Relaxed point defects in GeAs4Te7 (P-3m1)

Each is one defect in a periodic cell, named by the atoms that it adds and removes. Nearby atoms may have rearranged, and its site needn't be the most stable one. Unless it was free, the lattice is the bulk crystal's, which may come from another functional.

One interstitial Ge atom (As28Ge8Te49, charge +3, atomic moments summing to 0.6 μB), relaxed in r2SCAN+rVV10:
85
Lattice="8.1527 7.0604 0 10.1908 -3.5302 0 -4.0763 0 -23.1757" pbc="T T T"
Te -2.056 1.166 -21.554
Te 4.097 -2.389 -21.524
Te 6.091 1.141 -21.525
Te 10.164 1.125 -21.536
Te 2.018 1.153 -21.535
Te 4.071 4.678 -21.532
Te 8.137 4.738 -21.545
As 8.091 2.575 -19.871
As 2.294 -1.251 -19.8
As 6.135 -1.135 -19.773
As 11.99 2.16 -19.754
As 0.09 2.271 -19.778
As 6.012 5.823 -19.765
As 4.088 2.338 -19.68
Te 6.099 3.511 -18.173
Te 10.145 3.473 -18.19
Te 0.038 -0.112 -18.122
Te 4.102 -0.07 -18.146
Te 8.117 0.035 -18.114
Te 1.989 3.45 -18.141
Te 14.186 3.43 -18.126
Ge 8.141 -2.39 -17.114
Te 4.048 -2.287 -14.847
Te 2.054 1.234 -14.848
Te 6.094 1.202 -14.833
Te 10.25 1.219 -14.838
Te 4.101 4.731 -14.833
Te 8.132 4.7 -14.835
Te 8.157 -2.295 -14.565
As 2.003 -1.156 -13.304
As 8.137 2.339 -13.263
As 4.087 2.393 -13.281
As 12.258 2.367 -13.276
As 5.88 -1.053 -13.169
As 10.42 -1.027 -13.195
As 6.133 5.704 -13.148
Te 12.257 0.044 -11.466
Te 6.111 3.515 -11.466
Te 0.006 0.013 -11.406
Te 4.031 0.027 -11.449
Te 8.147 0.017 -11.404
Te 10.19 3.542 -11.438
Te 14.265 3.534 -11.393
As 8.171 -2.348 -9.667
As 10.153 1.226 -9.662
As 12.265 4.702 -9.667
As 8.219 4.779 -9.69
As 6.169 1.118 -9.545
As 1.997 1.21 -9.501
As 4.134 4.79 -9.522
Te 8.161 2.334 -8.06
Te 10.165 5.871 -8.055
Te 6.108 -1.202 -8.044
Te 10.168 -1.183 -8.041
Te 4.066 2.341 -7.992
Te 12.222 2.374 -8.046
Te 6.131 5.869 -8.037
Te 4.071 0.015 -5.273
Te 14.277 3.559 -5.269
Te 0.006 0.015 -5.237
Te 8.149 0.022 -5.244
Te 12.219 0.022 -5.238
Te 6.127 3.552 -5.247
Te 10.203 3.555 -5.236
As 2.07 1.19 -3.758
As 8.131 -2.37 -3.732
As 6.124 1.212 -3.735
As 10.165 1.18 -3.679
As 14.268 1.183 -3.71
As 8.178 4.701 -3.693
As 12.252 4.672 -3.713
Te 6.104 -1.187 -1.81
Te 10.193 -1.186 -1.819
Te 8.132 2.332 -1.83
Te 12.228 2.346 -1.841
Te 4.069 2.368 -1.828
Te 16.303 2.353 -1.819
Te 10.193 5.847 -1.809
Ge 4.077 0.06 -0.176
Ge 14.269 3.531 -0.181
Ge 8.224 6.999 -0.177
Ge 8.165 -0.044 -0.145
Ge 12.156 -0.047 -0.137
Ge 6.104 3.519 -0.149
Ge 10.196 3.535 -0.133

Te in place of one As atom (As27Ge7Te50, charge +1), relaxed in r2SCAN+rVV10:
84
Lattice="8.1527 7.0604 0 10.1908 -3.5302 0 -4.0763 0 -23.1757" pbc="T T T"
Te 4.027 -2.385 -21.457
Te -2.001 1.129 -21.459
Te 6.109 1.229 -21.461
Te 2.032 1.172 -21.44
Te 10.189 1.167 -21.437
Te 4.068 4.695 -21.431
Te 8.156 4.7 -21.427
As 1.998 -1.177 -19.57
Te 6.112 -1.188 -19.602
As 0.022 2.344 -19.574
As 12.229 2.316 -19.58
As 4.061 2.364 -19.58
As 8.199 2.381 -19.584
As 6.123 5.819 -19.566
Te -0.026 -0.049 -18.016
Te 2.021 3.493 -18.024
Te 6.119 3.476 -18.02
Te 10.181 3.506 -18.018
Te 3.946 0.046 -17.929
Te 8.267 0.038 -17.931
Te 14.256 3.341 -17.93
Te 8.159 -2.334 -14.977
Te 2.038 1.204 -14.963
Te 6.123 1.194 -14.982
Te 10.212 1.203 -14.965
Te 4.085 4.716 -14.966
Te 8.163 4.728 -14.984
Te 12.24 4.723 -14.981
As 2.031 -1.189 -13.403
As 6.106 -1.18 -13.403
As 10.169 -1.175 -13.394
As 4.069 2.335 -13.396
As 8.139 2.353 -13.402
As 12.23 2.355 -13.394
As 6.114 5.877 -13.404
Te 0.001 -0.002 -11.585
Te 4.079 -0.004 -11.584
Te 8.152 0.001 -11.585
Te 2.038 3.529 -11.584
Te 6.117 3.529 -11.583
Te 10.192 3.529 -11.584
Te 14.269 3.529 -11.586
As 8.164 -2.35 -9.776
As 2.049 1.179 -9.774
As 6.12 1.184 -9.767
As 10.201 1.181 -9.771
As 4.084 4.712 -9.772
As 8.161 4.71 -9.769
As 12.239 4.71 -9.771
Te 2.031 -1.195 -8.197
Te 6.109 -1.2 -8.196
Te 10.182 -1.203 -8.201
Te 4.067 2.33 -8.197
Te 8.145 2.335 -8.193
Te 12.223 2.329 -8.195
Te 6.107 5.864 -8.199
Te 0.023 0.027 -5.161
Te 4.088 0.033 -5.155
Te 8.157 0.026 -5.168
Te 12.234 0.037 -5.167
Te 6.12 3.562 -5.158
Te 10.205 3.565 -5.166
Te 14.281 3.571 -5.159
As 8.171 -2.355 -3.617
As 2.037 1.206 -3.611
As 6.099 1.182 -3.615
As 10.166 1.179 -3.628
As 14.268 1.188 -3.625
As 8.153 4.712 -3.619
As 12.233 4.716 -3.616
Te 6.123 -1.174 -1.749
Te 10.196 -1.171 -1.737
Te 4.086 2.356 -1.746
Te 8.158 2.358 -1.735
Te 12.223 2.352 -1.738
Te 16.307 2.356 -1.747
Te 10.191 5.896 -1.746
Ge 4.112 -0.005 -0.056
Ge 14.239 3.493 -0.052
Ge 10.183 3.562 -0.054
Ge 8.154 0.003 -0.01
Ge 12.232 -0.012 0
Ge 6.118 3.527 -0.001
Ge 18.334 3.528 -0.021

As in place of one Te atom (As29Ge7Te48, charge -1), relaxed in r2SCAN+rVV10:
84
Lattice="8.1527 7.0604 0 10.1908 -3.5302 0 -4.0763 0 -23.1757" pbc="T T T"
Te 8.149 4.701 -21.455
Te 4.077 -2.362 -21.446
Te -2.041 1.175 -21.444
Te 2.034 1.17 -21.449
Te 6.111 1.169 -21.449
Te 10.191 1.173 -21.448
Te 4.074 4.699 -21.447
As 2.05 -1.186 -19.589
As 6.119 -1.189 -19.578
As -0.002 2.339 -19.588
As 4.08 2.346 -19.583
As 8.154 2.338 -19.591
As 12.229 2.34 -19.576
As 6.114 5.874 -19.581
Te -0.01 -0.037 -18.029
Te 4.058 -0.042 -18.022
Te 8.144 -0.024 -18.03
Te 2.027 3.493 -18.023
Te 6.107 3.49 -18.023
Te 10.178 3.496 -18.028
Te 14.267 3.492 -18.022
Te 8.17 -2.312 -14.993
Te 2.025 1.205 -14.975
Te 6.099 1.192 -14.987
Te 10.205 1.227 -14.98
Te 4.093 4.72 -14.982
Te 8.157 4.734 -14.959
Te 12.261 4.705 -14.999
As 6.117 -1.175 -13.507
As 10.146 -1.164 -13.424
As 4.083 2.325 -13.42
As 12.239 2.386 -13.438
As 1.953 -1.134 -13.316
As 8.214 2.394 -13.314
As 6.11 5.777 -13.308
Te 0.008 -0.005 -11.605
Te 4.076 0.004 -11.572
Te 8.153 0.011 -11.574
Te 12.229 0.002 -11.557
Te 6.122 3.542 -11.615
Te 10.171 3.531 -11.612
Te 14.268 3.529 -11.574
As 2.07 1.186 -9.808
As 10.198 1.159 -9.785
As 4.075 4.743 -9.795
As 8.178 4.718 -9.762
As 7.992 -2.249 -9.626
As 6.109 1.005 -9.591
As 12.409 4.801 -9.636
As 6.106 -1.194 -8.251
Te 2.062 -1.19 -8.186
Te 10.15 -1.178 -8.19
Te 4.068 2.292 -8.172
Te 8.137 2.31 -8.17
Te 12.26 2.348 -8.181
Te 6.09 5.897 -8.187
Te 0.011 0.035 -5.172
Te 4.106 0.024 -5.188
Te 8.145 0.026 -5.184
Te 12.241 0.034 -5.181
Te 6.123 3.568 -5.177
Te 10.205 3.564 -5.176
Te 14.276 3.592 -5.182
As 8.145 -2.339 -3.613
As 2.038 1.182 -3.625
As 6.111 1.188 -3.617
As 10.183 1.187 -3.625
As 14.259 1.188 -3.621
As 8.146 4.718 -3.612
As 12.23 4.719 -3.617
Te 6.116 -1.168 -1.751
Te 10.199 -1.172 -1.755
Te 4.081 2.364 -1.757
Te 8.155 2.358 -1.755
Te 12.231 2.359 -1.758
Te 16.31 2.361 -1.753
Te 10.19 5.891 -1.755
Ge 0 -0.001 -0.023
Ge 4.071 -0.002 -0.007
Ge 8.151 -0.004 -0.012
Ge 12.232 0.001 -0.012
Ge 6.115 3.529 -0.019
Ge 10.192 3.533 -0.011
Ge 14.264 3.534 -0.005

Ge in place of one Te atom (As28Ge8Te48, charge -2), relaxed in r2SCAN+rVV10:
84
Lattice="8.1527 7.0604 0 10.1908 -3.5302 0 -4.0763 0 -23.1757" pbc="T T T"
Te 4.08 -2.361 -21.46
Te -2.036 1.172 -21.452
Te 2.034 1.169 -21.459
Te 6.111 1.168 -21.466
Te 10.192 1.178 -21.464
Te 4.072 4.698 -21.453
Te 8.147 4.699 -21.471
As 2.051 -1.184 -19.603
As 6.114 -1.206 -19.59
As -0.015 2.327 -19.594
As 4.088 2.344 -19.588
As 8.153 2.338 -19.593
As 12.226 2.33 -19.579
As 6.112 5.878 -19.604
Te 4.056 -0.055 -18.026
Te -0.01 -0.037 -18.038
Te 8.139 -0.025 -18.033
Te 2.033 3.496 -18.026
Te 6.109 3.486 -18.027
Te 10.169 3.497 -18.029
Te 14.271 3.495 -18.031
Te 8.179 -2.293 -14.99
Te 2.026 1.207 -14.967
Te 6.083 1.181 -14.977
Te 10.215 1.235 -14.976
Te 4.102 4.724 -14.977
Te 8.156 4.74 -14.962
Te 12.281 4.697 -15.006
As 6.123 -1.177 -13.543
As 10.09 -1.126 -13.407
As 4.091 2.232 -13.38
As 12.308 2.43 -13.448
As 1.902 -1.072 -13.311
As 8.284 2.399 -13.283
As 6.073 5.728 -13.281
Te 0.013 0.018 -11.603
Te 4.069 -0.004 -11.586
Te 8.153 0.023 -11.587
Te 6.118 3.531 -11.608
Te 10.186 3.525 -11.606
Te 14.27 3.532 -11.571
Te 12.238 0.002 -11.527
As 2.081 1.19 -9.857
As 10.183 1.159 -9.844
As 8.182 4.718 -9.795
As 4.084 4.766 -9.842
As 7.997 -2.249 -9.429
As 6.086 1.007 -9.405
As 12.401 4.781 -9.427
Te 2.053 -1.205 -8.172
Te 10.166 -1.18 -8.174
Te 4.067 2.318 -8.157
Te 8.132 2.332 -8.169
Te 12.249 2.339 -8.178
Te 6.109 5.894 -8.183
Ge 6.101 -1.203 -7.959
Te 0.024 0.036 -5.186
Te 4.1 0.027 -5.23
Te 8.153 0.031 -5.219
Te 12.242 0.031 -5.194
Te 6.12 3.575 -5.194
Te 10.201 3.559 -5.188
Te 14.284 3.593 -5.242
As 8.141 -2.331 -3.659
As 14.252 1.196 -3.67
As 12.229 4.724 -3.659
As 2.043 1.166 -3.646
As 6.101 1.191 -3.644
As 10.171 1.183 -3.65
As 8.144 4.712 -3.614
Te 6.119 -1.165 -1.778
Te 10.191 -1.171 -1.774
Te 4.084 2.361 -1.773
Te 8.151 2.357 -1.781
Te 12.238 2.361 -1.767
Te 16.31 2.367 -1.77
Te 10.199 5.885 -1.778
Ge 8.143 7.054 -0.051
Ge 4.086 0.006 -0.03
Ge 8.155 -0.015 -0.02
Ge 12.224 0.002 -0.035
Ge 6.107 3.531 -0.033
Ge 10.188 3.525 -0.021
Ge 14.247 3.527 -0.039

As in place of one Ge atom (As65Ge15Te112, charge +1), relaxed in r2SCAN+rVV10:
192
Lattice="16.3053 0 0 8.1527 14.1208 0 0 0 23.1757" pbc="T T T"
Ge 2.04 3.526 0.007
Ge 16.308 7.061 0.008
Ge 14.274 10.586 0.002
Ge 18.341 10.59 0.009
Ge 12.226 14.117 0.001
Te 2.016 1.163 1.712
Te 6.113 1.175 1.745
Te 10.188 1.173 1.744
Te 14.276 1.166 1.717
Te 4.075 4.705 1.746
Te 8.149 4.705 1.739
Te 12.225 4.703 1.744
Te 16.302 4.706 1.744
Te 6.111 8.234 1.743
Te 10.187 8.234 1.744
Te 14.263 8.234 1.745
Te 18.341 8.234 1.745
Te 8.15 11.778 1.721
Te 12.228 11.764 1.743
Te 16.303 11.766 1.745
Te 20.379 11.765 1.742
As 8.168 2.344 3.579
As 4.126 2.383 3.642
As 12.21 2.378 3.637
As 16.317 2.366 3.619
As 6.116 5.906 3.584
As 10.215 5.901 3.583
As 14.284 5.897 3.607
As 18.356 5.899 3.61
As 8.165 9.392 3.632
As 12.247 9.421 3.606
As 16.318 9.424 3.61
As 20.39 9.429 3.607
As 10.208 12.946 3.615
As 14.281 12.948 3.61
As 18.354 12.948 3.607
As 22.43 12.954 3.616
Te 6.115 3.527 5.171
Te 10.185 3.53 5.168
Te 14.264 3.525 5.169
Te 18.339 3.526 5.17
Te 4.076 7.06 5.165
Te 8.151 7.054 5.168
Te 12.224 7.056 5.165
Te 16.302 7.057 5.17
Te 10.187 10.587 5.169
Te 14.264 10.585 5.17
Te 18.339 10.586 5.17
Te 22.415 10.589 5.17
Te 8.15 14.117 5.169
Te 12.226 14.115 5.171
Te 16.305 14.117 5.166
Te 20.379 14.115 5.171
Te 2.044 1.183 8.183
Te 6.12 1.181 8.182
Te 10.198 1.181 8.183
Te 14.274 1.183 8.183
Te 4.081 4.714 8.183
Te 8.159 4.714 8.177
Te 12.238 4.714 8.184
Te 16.312 4.715 8.185
Te 6.119 8.246 8.183
Te 10.199 8.245 8.184
Te 14.273 8.244 8.185
Te 18.35 8.245 8.186
Te 8.159 11.774 8.183
Te 12.236 11.774 8.184
Te 16.312 11.773 8.185
Te 20.387 11.774 8.185
As 4.083 2.359 9.764
As 8.16 2.357 9.762
As 12.239 2.36 9.762
As 16.313 2.359 9.762
As 6.12 5.89 9.763
As 10.202 5.891 9.766
As 14.277 5.89 9.765
As 18.351 5.889 9.764
As 8.163 9.421 9.763
As 12.238 9.422 9.764
As 16.313 9.42 9.765
As 20.39 9.421 9.764
As 14.274 12.949 9.763
As 18.352 12.949 9.764
As 10.199 12.95 9.762
As 22.429 12.95 9.764
Te 0 -0.001 11.588
Te 4.077 0 11.588
Te 8.152 -0.001 11.588
Te 12.229 -0.001 11.589
Te 2.039 3.53 11.588
Te 6.115 3.53 11.586
Te 10.19 3.53 11.586
Te 14.267 3.529 11.588
Te 4.076 7.06 11.588
Te 8.153 7.059 11.587
Te 12.229 7.06 11.588
Te 16.305 7.061 11.592
Te 6.114 10.59 11.589
Te 10.191 10.591 11.588
Te 14.268 10.59 11.592
Te 18.342 10.59 11.592
As 2.029 1.169 13.413
As 6.106 1.17 13.413
As 10.184 1.17 13.413
As 14.259 1.17 13.413
As 4.068 4.699 13.412
As 8.145 4.701 13.411
As 12.22 4.699 13.412
As 16.296 4.699 13.413
As 6.107 8.231 13.413
As 10.181 8.231 13.412
As 14.257 8.23 13.411
As 18.338 8.23 13.413
As 8.145 11.761 13.413
As 12.219 11.76 13.414
As 16.298 11.764 13.414
As 20.375 11.762 13.413
Te 4.07 2.346 14.992
Te 8.145 2.347 14.992
Te 12.222 2.346 14.993
Te 16.299 2.345 14.994
Te 6.108 5.876 14.991
Te 10.184 5.876 14.992
Te 14.259 5.874 14.993
Te 18.339 5.873 14.994
Te 8.146 9.405 14.992
Te 12.22 9.406 14.993
Te 16.299 9.406 15.001
Te 20.377 9.406 14.994
Te 10.184 12.937 14.993
Te 14.259 12.939 14.994
Te 18.338 12.939 14.995
Te 22.414 12.937 14.993
Te 0.003 0.002 18.003
Te 4.079 0.004 18.001
Te 8.153 0.002 18.005
Te 12.232 0.004 18.001
Te 2.043 3.53 18.002
Te 6.118 3.533 18.002
Te 10.194 3.533 18.001
Te 14.27 3.532 18.003
Te 4.078 7.06 18.007
Te 8.155 7.062 18.002
Te 12.233 7.063 18.007
Te 16.308 7.066 18.003
Te 6.119 10.593 18.001
Te 10.193 10.594 18.003
Te 14.273 10.589 18.002
Te 18.343 10.591 18.001
As 16.292 4.73 19.533
As 12.248 11.739 19.533
As 20.336 11.737 19.532
As 2.03 1.166 19.554
As 6.106 1.171 19.566
As 10.178 1.171 19.562
As 14.251 1.169 19.558
As 4.07 4.69 19.567
As 8.141 4.695 19.56
As 12.212 4.696 19.565
As 6.103 8.22 19.563
As 10.174 8.221 19.564
As 14.242 8.219 19.586
As 18.346 8.214 19.59
As 8.141 11.752 19.554
As 16.294 11.774 19.59
Te 4.079 2.355 21.431
Te 8.155 2.354 21.427
Te 12.23 2.355 21.429
Te 6.117 5.885 21.427
Te 10.193 5.884 21.427
Te 14.271 5.885 21.426
Te 18.344 5.884 21.428
Te 8.155 9.413 21.43
Te 12.233 9.415 21.427
Te 16.308 9.415 21.433
Te 20.382 9.415 21.427
Te 14.269 12.944 21.428
Te 18.345 12.943 21.427
Te 16.309 2.339 21.452
Te 10.182 12.953 21.453
Te 22.441 12.955 21.457
As 0.003 0.004 23.173
Ge 12.234 -0.001 23.168
Ge 6.114 3.529 23.164
Ge 10.188 3.531 23.169
Ge 14.269 3.533 23.173
Ge 4.075 7.057 23.168
Ge 8.152 7.058 23.166
Ge 12.229 7.058 23.169
Ge 10.191 10.587 23.17
Ge 22.419 10.592 23.168
Ge 16.304 14.119 23.169

Ge in place of one As atom (As63Ge17Te112, charge -1), relaxed in r2SCAN+rVV10:
192
Lattice="16.3053 0 0 8.1527 14.1208 0 0 0 23.1757" pbc="T T T"
Ge 4.051 0.012 0.031
Ge 8.149 0.01 0.022
Ge 12.249 0.011 0.029
Ge 16.305 0.01 0.013
Ge 14.281 3.525 0.016
Ge 18.332 3.52 0.014
Ge 16.307 7.029 0.03
Ge 14.261 10.582 0.022
Ge 18.353 10.585 0.021
Te 2.043 1.166 1.727
Te 6.114 1.173 1.738
Te 10.184 1.172 1.739
Te 14.254 1.167 1.728
Te 4.073 4.703 1.745
Te 8.15 4.702 1.74
Te 12.227 4.703 1.746
Te 16.302 4.713 1.727
Te 6.11 8.233 1.739
Te 10.188 8.234 1.74
Te 14.263 8.237 1.74
Te 18.34 8.236 1.739
Te 8.151 11.764 1.747
Te 12.228 11.762 1.74
Te 16.304 11.765 1.749
Te 20.377 11.762 1.74
As 4.064 2.385 3.642
As 8.164 2.366 3.61
As 12.26 2.383 3.639
Ge 16.315 2.359 3.625
As 6.13 5.893 3.595
As 10.2 5.892 3.597
As 14.267 5.869 3.644
As 18.368 5.867 3.643
As 8.166 9.42 3.592
As 12.244 9.423 3.605
As 16.32 9.418 3.603
As 20.398 9.422 3.607
As 10.179 12.949 3.642
As 14.275 12.958 3.602
As 18.366 12.958 3.602
As 22.464 12.955 3.639
Te 4.066 -0.001 5.177
Te 12.232 -0.001 5.176
Te 2.069 3.544 5.202
Te 6.119 3.528 5.166
Te 10.179 3.527 5.166
Te 14.232 3.544 5.2
Te 16.303 7.047 5.178
Te 4.079 7.06 5.166
Te 8.149 7.055 5.16
Te 12.221 7.061 5.168
Te 6.108 10.576 5.164
Te 10.19 10.577 5.165
Te 14.266 10.588 5.165
Te 18.341 10.587 5.163
Te 8.151 14.076 5.199
Te 16.302 14.117 5.164
Te 2.045 1.181 8.179
Te 6.124 1.183 8.179
Te 10.195 1.182 8.179
Te 14.273 1.181 8.177
Te 4.097 4.721 8.188
Te 8.159 4.714 8.182
Te 12.222 4.72 8.188
Te 16.313 4.712 8.178
Te 6.122 8.242 8.184
Te 10.196 8.243 8.183
Te 14.274 8.244 8.179
Te 18.353 8.244 8.179
Te 8.158 11.758 8.187
Te 12.236 11.771 8.179
Te 16.312 11.773 8.178
Te 20.387 11.772 8.18
As 4.09 2.358 9.764
As 8.161 2.36 9.764
As 12.234 2.358 9.764
As 16.314 2.358 9.762
As 6.117 5.885 9.765
As 10.203 5.885 9.765
As 14.274 5.891 9.764
As 18.353 5.892 9.764
As 8.161 9.425 9.766
As 12.237 9.419 9.762
As 16.314 9.42 9.762
As 20.391 9.418 9.764
As 10.201 12.946 9.764
As 14.276 12.949 9.762
As 18.352 12.95 9.762
As 22.426 12.946 9.764
Te 0.001 -0.001 11.585
Te 4.076 -0.001 11.585
Te 8.153 -0.001 11.588
Te 12.229 0 11.585
Te 2.039 3.53 11.585
Te 6.115 3.529 11.59
Te 10.191 3.529 11.59
Te 14.267 3.53 11.585
Te 4.076 7.061 11.588
Te 8.153 7.06 11.608
Te 12.231 7.061 11.587
Te 16.305 7.06 11.585
Te 6.113 10.59 11.59
Te 10.193 10.59 11.589
Te 14.269 10.591 11.587
Te 18.343 10.591 11.588
As 2.031 1.171 13.412
As 6.111 1.171 13.419
As 10.179 1.172 13.42
As 14.259 1.171 13.413
As 4.071 4.703 13.418
As 8.147 4.711 13.413
As 12.22 4.703 13.418
As 16.298 4.703 13.412
As 6.115 8.229 13.414
As 10.176 8.229 13.412
As 14.257 8.234 13.417
As 18.337 8.236 13.418
As 8.145 11.761 13.418
As 12.222 11.759 13.418
As 16.298 11.763 13.418
As 20.372 11.759 13.42
Te 4.07 2.345 14.996
Te 8.147 2.345 14.998
Te 12.225 2.347 14.997
Te 16.3 2.347 14.994
Te 6.109 5.878 14.999
Te 10.187 5.878 14.998
Te 14.262 5.878 14.997
Te 18.336 5.877 14.997
Te 8.148 9.409 14.999
Te 12.226 9.408 14.999
Te 16.299 9.406 14.998
Te 20.374 9.408 14.998
Te 10.186 12.938 14.997
Te 14.261 12.937 14.998
Te 18.338 12.939 15
Te 22.415 12.939 14.998
Te 0.003 0 18.008
Te 4.078 -0.001 18.006
Te 12.232 0.001 18.006
Te 2.039 3.53 18.007
Te 6.114 3.53 18.007
Te 10.193 3.529 18.007
Te 14.27 3.532 18.007
Te 4.076 7.059 18.008
Te 8.154 7.061 18.004
Te 12.236 7.062 18.008
Te 16.306 7.062 18.007
Te 6.115 10.592 18.007
Te 10.196 10.594 18.007
Te 14.273 10.594 18.008
Te 18.343 10.592 18.009
Te 16.307 14.119 18.01
As 6.105 1.141 19.575
As 10.174 1.147 19.576
As 2.03 1.158 19.567
As 14.245 1.157 19.566
As 4.062 4.69 19.568
As 8.138 4.687 19.556
As 12.217 4.694 19.569
As 16.291 4.698 19.565
As 6.094 8.227 19.555
As 10.185 8.227 19.553
As 14.27 8.238 19.578
As 18.315 8.235 19.575
As 8.137 11.754 19.569
As 12.235 11.757 19.577
As 16.293 11.755 19.619
As 20.346 11.758 19.576
Te 4.079 2.352 21.428
Te 8.156 2.353 21.427
Te 12.232 2.352 21.428
Te 16.308 2.353 21.434
Te 6.116 5.883 21.428
Te 10.193 5.883 21.428
Te 14.269 5.886 21.427
Te 18.344 5.885 21.429
Te 8.155 9.413 21.428
Te 12.232 9.414 21.427
Te 16.308 9.42 21.415
Te 20.384 9.414 21.427
Te 10.194 12.944 21.427
Te 14.275 12.941 21.414
Te 18.342 12.941 21.416
Te 22.421 12.944 21.428
Ge 6.109 3.521 23.165
Ge 10.195 3.521 23.163
Ge 8.152 7.056 23.161
Ge 12.237 7.055 23.167
Ge 20.371 7.056 23.166
Ge 10.195 10.592 23.162
Ge 22.418 10.592 23.161
